Relaxed crystal structures

LiZn (Fd-3m), relaxed in PBE:
{"group": "Fd-3m", "origin": 2, "cell": {"a": 6.162}, "sites": [["Li", "8a", 0.125, 0.125, 0.125], ["Zn", "8b", 0.375, 0.375, 0.375]]}

Li3Bi (Fm-3m), relaxed in PBE:
{"group": "Fm-3m", "cell": {"a": 6.724}, "sites": [["Bi", "4a", 0, 0, 0], ["Li", "4b", 0.5, 0.5, 0.5], ["Li", "8c", 0.25, 0.25, 0.25]]}

Li2Po (Fm-3m), relaxed in PBE:
{"group": "Fm-3m", "cell": {"a": 6.719}, "sites": [["Po", "4a", 0, 0, 0], ["Li", "8c", 0.25, 0.25, 0.25]]}

CsLiPt (P63/mmc), relaxed in PBE:
{"group": "P6_3/mmc", "cell": {"a": 4.425, "c": 10.475}, "sites": [["Cs", "2a", 0, 0, 0], ["Pt", "2c", "1/3", "2/3", 0.25], ["Li", "2d", "1/3", "2/3", 0.75]]}

LiMgPdSn (F-43m), relaxed in PBE:
{"group": "F-43m", "cell": {"a": 6.517}, "sites": [["Sn", "4a", 0, 0, 0], ["Mg", "4b", 0.5, 0.5, 0.5], ["Pd", "4c", 0.25, 0.25, 0.25], ["Li", "4d", 0.75, 0.75, 0.75]]}

LiZrIrSn (F-43m), relaxed in PBE:
{"group": "F-43m", "cell": {"a": 6.489}, "sites": [["Sn", "4a", 0, 0, 0], ["Zr", "4b", 0.5, 0.5, 0.5], ["Ir", "4c", 0.25, 0.25, 0.25], ["Li", "4d", 0.75, 0.75, 0.75]]}

LiHfIrSn (F-43m), relaxed in PBE:
{"group": "F-43m", "cell": {"a": 6.464}, "sites": [["Sn", "4a", 0, 0, 0], ["Hf", "4b", 0.5, 0.5, 0.5], ["Ir", "4c", 0.25, 0.25, 0.25], ["Li", "4d", 0.75, 0.75, 0.75]]}

CsLiAu2 (I-4m2), relaxed in PBE:
{"group": "I-4m2", "cell": {"a": 4.771, "c": 10.965}, "sites": [["Cs", "2a", 0, 0, 0], ["Li", "2c", 0, 0.5, 0.25], ["Au", "4e", 0, 0, 0.3651]]}

LiHfPtAl (F-43m), relaxed in PBE:
{"group": "F-43m", "cell": {"a": 6.326}, "sites": [["Al", "4a", 0, 0, 0], ["Hf", "4b", 0.5, 0.5, 0.5], ["Pt", "4c", 0.25, 0.25, 0.25], ["Li", "4d", 0.75, 0.75, 0.75]]}

LiHfOsBi (F-43m), relaxed in PBE:
{"group": "F-43m", "cell": {"a": 6.583}, "sites": [["Bi", "4a", 0, 0, 0], ["Hf", "4b", 0.5, 0.5, 0.5], ["Os", "4c", 0.25, 0.25, 0.25], ["Li", "4d", 0.75, 0.75, 0.75]]}
